Relaxed surfaces of NbCu3Te4 (I-42m)

Miller indices refer to the conventional cell with roughly a = 6.0 Å, c = 11.9 Å. A slab's termination, or an adsorbate's site, needn't be the most stable one. Unless it was free, the lattice is the bulk crystal's, which may come from another functional.

A (001) slab (18 Cu, 6 Nb and 24 Te atoms), relaxed in r2SCAN with the first 28 atoms held:
48
Lattice="8.5111 0 0 0 8.5111 0 0 0 32.6779" pbc="T T F"
Te 2.166 0 11.903
Te 6.346 0 11.903
Te 2.09 4.256 11.903
Te 6.421 4.256 11.903
Cu 2.128 2.128 13.356
Cu 6.383 2.128 13.356
Cu 2.128 6.383 13.356
Cu 6.383 6.383 13.356
Te 0 2.09 14.809
Te 4.256 2.166 14.809
Te 4.256 6.346 14.809
Te 0 6.421 14.809
Cu 0 0 16.339
Nb 4.256 0 16.339
Nb 0 4.256 16.339
Cu 4.256 4.256 16.339
Te 2.09 0 17.869
Te 6.421 0 17.869
Te 2.166 4.256 17.869
Te 6.346 4.256 17.869
Cu 2.128 2.128 19.322
Cu 6.383 2.128 19.322
Cu 2.128 6.383 19.322
Cu 6.383 6.383 19.322
Te 4.256 2.09 20.775
Te 0 2.166 20.775
Te 0 6.346 20.775
Te 4.256 6.421 20.775
Te 0.017 2.122 8.788
Te 4.238 2.134 8.788
Te 0.017 6.389 8.788
Te 4.238 6.377 8.788
Cu 6.383 2.128 10.204
Cu 6.383 6.383 10.204
Nb 0.007 0 10.32
Cu 4.243 0 10.311
Cu 0.013 4.256 10.311
Nb 4.249 4.256 10.32
Cu 4.465 0 22.347
Cu 8.302 4.256 22.347
Nb 0.003 0 22.36
Nb 4.252 4.256 22.36
Cu 6.383 2.128 22.483
Cu 6.383 6.383 22.483
Te 2.18 0 23.678
Te 2.075 4.256 23.678
Te 6.443 0 24.034
Te 6.324 4.256 24.034
